Relaxed point defects in ThNiAl (P-62m)

Each is one defect in a periodic cell, named by the atoms that it adds and removes. Nearby atoms may have rearranged, and its site needn't be the most stable one. Unless it was free, the lattice is the bulk crystal's, which may come from another functional.

One interstitial H atom (Al6HNi6Th6), relaxed in r2SCAN with the lattice free:
19
Lattice="-3.5304 -6.1148 0 7.0608 0 0 0 0 8.1959" pbc="T T T"
Th 2.102 -3.558 0.049
Th 5.545 -2.526 0.049
Th 2.93 -0.059 0.049
Ni -0.005 -0.009 0.028
Al 1.919 -6.108 2.081
Al -2.718 -4.741 2.081
Ni -0.005 -4.086 2.093
Ni 3.526 -2.048 2.092
Al 0.784 -1.409 2.081
Th -0.548 -6.112 4.109
Th 2.021 -3.543 4.109
Th -1.488 -2.603 4.109
Ni -0.005 -0.009 4.117
Ni -0.005 -4.086 6.104
Al -2.724 -4.733 6.161
Ni 3.526 -2.048 6.165
Al 0.795 -1.408 6.161
Al 5.445 -0.003 6.161
H -0.005 -4.086 7.711
